Relaxed structures from a DFT study of acetone adsorbed on a free monolayer of MoS2

They can include metastable forms and reference structures, such as a clean host or a free molecule. Learned potentials proposed many of the starting structures, and made any amorphous part.

A slab (C3H6Mo16OS32), relaxed in r2SCAN+rVV10 with the first atom held:
58
Lattice="12.6927 0 0 -6.3464 10.9922 0 0 0 24" pbc="T T F"
S 1.587 0.916 5
S 4.761 0.915 5
S 7.933 0.914 4.998
S 11.108 0.915 4.998
S 0.002 3.663 4.996
S 3.174 3.663 4.999
S 6.346 3.662 4.998
S 9.521 3.662 4.994
S -1.584 6.411 4.994
S 1.589 6.411 4.997
S 4.76 6.411 4.999
S 7.933 6.412 4.997
S -3.172 9.161 4.998
S 0.001 9.161 4.998
S 3.174 9.159 4.999
S 6.347 9.16 4.999
Mo 7.935 4.577 6.55
Mo -3.17 7.327 6.55
Mo 0.001 1.833 6.553
Mo 3.174 1.831 6.555
Mo 6.348 1.831 6.554
Mo 9.521 1.831 6.551
Mo -1.584 4.579 6.551
Mo 1.586 4.579 6.553
Mo 4.761 4.579 6.554
Mo 0.002 7.327 6.551
Mo 3.174 7.327 6.554
Mo 6.347 7.328 6.553
Mo -4.759 10.076 6.555
Mo -1.585 10.075 6.554
Mo 1.588 10.075 6.555
Mo 4.761 10.076 6.554
S 1.586 0.916 8.11
S 4.761 0.915 8.11
S 7.935 0.916 8.109
S 11.107 0.917 8.109
S 0 3.664 8.11
S 3.173 3.664 8.11
S 6.349 3.663 8.109
S 9.523 3.662 8.102
S -1.583 6.411 8.102
S 1.586 6.41 8.109
S 4.761 6.411 8.109
S 7.936 6.41 8.105
S -3.171 9.158 8.109
S 0.001 9.158 8.109
S 3.174 9.159 8.11
S 6.347 9.16 8.11
H 8.029 4.825 10.784
H -3.365 7.123 10.804
O -1.599 4.596 10.933
H 8.915 3.377 11.33
C -2.61 5.175 11.27
H -1.655 7.095 11.315
C 8.781 4.445 11.482
C -2.64 6.666 11.485
H 8.398 4.638 12.487
H -2.98 6.894 12.498

A slab (C3H6Mo16OS32), relaxed in r2SCAN+rVV10 with the first atom held:
58
Lattice="12.6927 0 0 -6.3464 10.9922 0 0 0 24" pbc="T T F"
S 1.587 0.916 5
S 4.76 0.916 4.998
S 7.934 0.914 5
S 11.108 0.915 5
S 0.001 3.663 5.001
S 3.173 3.664 5.001
S 6.345 3.663 4.998
S 9.522 3.662 4.998
S -1.585 6.411 5
S 1.588 6.411 5.002
S 4.76 6.412 5
S 7.933 6.412 4.995
S -3.174 9.159 4.996
S 0.002 9.158 4.999
S 3.174 9.158 5
S 6.347 9.16 4.997
Mo 7.933 4.579 6.549
Mo 0.001 1.831 6.556
Mo 3.174 1.831 6.556
Mo 6.347 1.831 6.554
Mo 9.521 1.83 6.554
Mo -1.586 4.578 6.555
Mo 1.587 4.579 6.557
Mo 4.76 4.58 6.555
Mo -3.174 7.328 6.553
Mo 0.002 7.327 6.556
Mo 3.174 7.327 6.557
Mo 6.347 7.329 6.554
Mo -4.76 10.075 6.555
Mo -1.586 10.075 6.551
Mo 1.588 10.075 6.555
Mo 4.762 10.074 6.554
S 1.587 0.913 8.112
S 4.761 0.913 8.109
S 7.934 0.915 8.11
S 11.107 0.913 8.111
S 0 3.663 8.112
S 3.175 3.663 8.111
S 6.349 3.664 8.109
S 9.518 3.663 8.109
S -1.588 6.411 8.108
S 1.587 6.412 8.112
S 4.763 6.412 8.112
S 7.931 6.408 8.103
S -3.172 9.162 8.105
S -0.001 9.16 8.11
S 3.176 9.16 8.111
S 6.347 9.159 8.112
H -2.96 5.581 10.837
H -1.598 7.835 10.871
O -4.666 8.15 10.916
H 8.013 5.652 11.306
C -3.678 7.549 11.282
H -2.467 9.317 11.352
C 9.004 6.057 11.5
C -2.367 8.249 11.53
H 9.313 5.824 12.522
H -2.029 8.068 12.554

A slab (C3H6Mo16OS32), relaxed in r2SCAN+rVV10 with the first atom held:
58
Lattice="12.6927 0 0 -6.3464 10.9922 0 0 0 24" pbc="T T F"
S 1.587 0.916 5
S 4.763 0.914 5.003
S 7.934 0.915 5.004
S 11.106 0.916 5
S 0 3.663 5
S 3.175 3.663 5.001
S 6.349 3.662 5.004
S 9.522 3.662 5.004
S -1.585 6.41 5.004
S 1.587 6.411 5.003
S 4.761 6.41 5.002
S 7.936 6.409 5.003
S -3.17 9.157 5.002
S 0.001 9.159 5.004
S 3.173 9.159 5.002
S 6.347 9.158 5
Mo -0.002 1.832 6.557
Mo 3.176 1.831 6.555
Mo 6.348 1.831 6.56
Mo 9.522 1.83 6.559
Mo -1.584 4.578 6.559
Mo 1.586 4.578 6.556
Mo 4.762 4.579 6.557
Mo 7.936 4.578 6.559
Mo -3.172 7.326 6.559
Mo 0.001 7.327 6.559
Mo 3.175 7.327 6.557
Mo 6.348 7.326 6.556
Mo -4.759 10.073 6.554
Mo -1.586 10.075 6.559
Mo 1.588 10.075 6.559
Mo 4.761 10.076 6.555
S 1.587 0.914 8.102
S 4.76 0.915 8.114
S 7.936 0.915 8.115
S 11.108 0.914 8.114
S 0.002 3.662 8.114
S 3.174 3.663 8.111
S 6.348 3.663 8.114
S 9.523 3.661 8.115
S -1.585 6.409 8.115
S 1.588 6.409 8.113
S 4.761 6.41 8.112
S 7.934 6.41 8.114
S -3.174 9.16 8.114
S 0.001 9.159 8.115
S 3.176 9.159 8.113
S 6.347 9.159 8.11
H 2.943 1.572 10.846
H -4.744 10.342 10.852
O -0.142 1.932 10.982
H 6.207 10.413 11.246
C 0.858 1.317 11.286
H 2.089 3.072 11.303
C 2.181 2.007 11.5
C -5.503 10.815 11.482
H 2.523 1.847 12.526
H -5.244 10.575 12.517

A slab (C3H6Mo16OS32), relaxed in r2SCAN+rVV10 with the first atom held:
58
Lattice="12.6927 0 0 -6.3464 10.9922 0 0 0 24" pbc="T T F"
S 1.587 0.916 5
S 4.761 0.917 4.998
S 7.936 0.915 5
S 11.108 0.915 5.001
S 0.001 3.663 5.002
S 3.174 3.663 5.001
S 6.347 3.663 4.999
S 9.523 3.663 5
S -1.585 6.41 5.001
S 1.588 6.41 5.002
S 4.761 6.41 5.001
S 7.934 6.41 4.996
S -3.173 9.158 4.997
S 0.004 9.157 4.998
S 3.177 9.158 5
S 6.348 9.158 5
Mo -1.583 10.076 6.549
Mo 0.001 1.831 6.557
Mo 3.175 1.831 6.555
Mo 6.348 1.831 6.555
Mo 9.522 1.831 6.556
Mo -1.585 4.579 6.557
Mo 1.588 4.579 6.558
Mo 4.762 4.579 6.556
Mo 7.934 4.58 6.552
Mo -3.174 7.324 6.554
Mo 0.001 7.326 6.556
Mo 3.175 7.327 6.557
Mo 6.35 7.325 6.555
Mo -4.759 10.075 6.554
Mo 1.59 10.075 6.554
Mo 4.763 10.074 6.556
S 1.588 0.915 8.11
S 4.761 0.912 8.11
S 7.935 0.915 8.11
S 11.108 0.914 8.112
S 0.001 3.663 8.113
S 3.176 3.662 8.112
S 6.349 3.663 8.11
S 9.519 3.664 8.111
S -1.588 6.412 8.114
S 1.588 6.411 8.112
S 4.763 6.411 8.112
S 7.934 6.407 8.11
S -3.169 9.16 8.099
S 0.002 9.16 8.107
S 3.176 9.159 8.111
S 6.35 9.157 8.113
H -1.44 9.004 10.796
H -3.397 10.735 10.943
O -4.157 7.657 11.014
H -5.043 10.033 10.999
C -3.469 8.611 11.309
C -4.043 9.999 11.427
H -1.701 7.429 11.585
C -1.994 8.476 11.579
H -1.727 8.955 12.524
H -4.096 10.273 12.485
